Relaxed crystal structures

Bi2Ge3S6 (R3m), relaxed in r2SCAN+rVV10:
{"group": "R3m", "cell": {"a": 3.808, "c": 60.313}, "sites": [["Bi", "3a", 0, 0, 0], ["Bi", "3a", 0, 0, 0.2684], ["Ge", "3a", 0, 0, 0.4532], ["Ge", "3a", 0, 0, 0.5383], ["Ge", "3a", 0, 0, 0.7295], ["S", "3a", 0, 0, 0.0829], ["S", "3a", 0, 0, 0.1856], ["S", "3a", 0, 0, 0.3602], ["S", "3a", 0, 0, 0.6346], ["S", "3a", 0, 0, 0.806], ["S", "3a", 0, 0, 0.9087]]}

PrUTe6 (Amm2), relaxed in r2SCAN+rVV10:
{"group": "Amm2", "cell": {"a": 4.379, "b": 4.378, "c": 26.076}, "sites": [["Pr", "2a", 0, 0, 0], ["U", "2b", 0.5, 0, 0.3364], ["Te", "2a", 0, 0, 0.2414], ["Te", "2a", 0, 0, 0.5981], ["Te", "2a", 0, 0, 0.8717], ["Te", "2b", 0.5, 0, 0.0983], ["Te", "2b", 0.5, 0, 0.4614], ["Te", "2b", 0.5, 0, 0.7415]]}

Pd5PbSe2 (I4/mmm), relaxed in r2SCAN+rVV10:
{"group": "I4/mmm", "cell": {"a": 4.015, "c": 18.284}, "sites": [["Pd", "2a", 0, 0, 0], ["Pd", "8g", 0, 0.5, 0.1128], ["Pb", "2b", 0, 0, 0.5], ["Se", "4e", 0, 0, 0.1932]]}

Pt3Rh2Se10 (P-3m1), relaxed in r2SCAN+rVV10:
{"group": "P-3m1", "cell": {"a": 3.709, "c": 25.496}, "sites": [["Pt", "1a", 0, 0, 0], ["Pt", "2c", 0, 0, 0.2068], ["Rh", "2c", 0, 0, 0.4021], ["Se", "2d", "1/3", "2/3", 0.0513], ["Se", "2d", "1/3", "2/3", 0.2583], ["Se", "2d", "1/3", "2/3", 0.4524], ["Se", "2d", "1/3", "2/3", 0.6465], ["Se", "2d", "1/3", "2/3", 0.8444]]}

Pt3Rh2Se10 (C2/m), relaxed in r2SCAN+rVV10:
{"group": "C2/m", "cell": {"a": 32.218, "b": 3.715, "c": 5.02, "beta": 89.9}, "sites": [["Pt", "2a", 0, 0, 0], ["Pt", "4i", 0.1997, 0, -0.0003], ["Rh", "4i", 0.4004, 0, -0.0017], ["Se", "4i", 0.067, 0, 0.256], ["Se", "4i", 0.2668, 0, 0.2574], ["Se", "4i", 0.4658, 0, 0.2543], ["Se", "4i", 0.6654, 0, 0.2549], ["Se", "4i", 0.8677, 0, 0.2521]]}

Y3SCl3 (R-3), relaxed in r2SCAN+rVV10:
{"group": "R-3", "cell": {"a": 6.63, "c": 27.7}, "sites": [["Y", "18f", -0.0001, 0.3385, 0.0537], ["S", "6c", 0, 0, 0.3334], ["Cl", "18f", 0.0002, 0.6704, 0.1136]]}

Hf2PSe2 (R-3m), relaxed in optB86b-vdW:
{"group": "R-3m", "cell": {"a": 3.69, "c": 27.621}, "sites": [["Hf", "6c", 0, 0, 0.3877], ["P", "3a", 0, 0, 0], ["Se", "6c", 0, 0, 0.2205]]}

HfSe2 (P-3m1), no spin, relaxed in r2SCAN+rVV10:
{"group": "P-3m1", "cell": {"a": 3.752, "c": 6.207}, "sites": [["Hf", "1a", 0, 0, 0], ["Se", "2d", "1/3", "2/3", 0.2511]]}
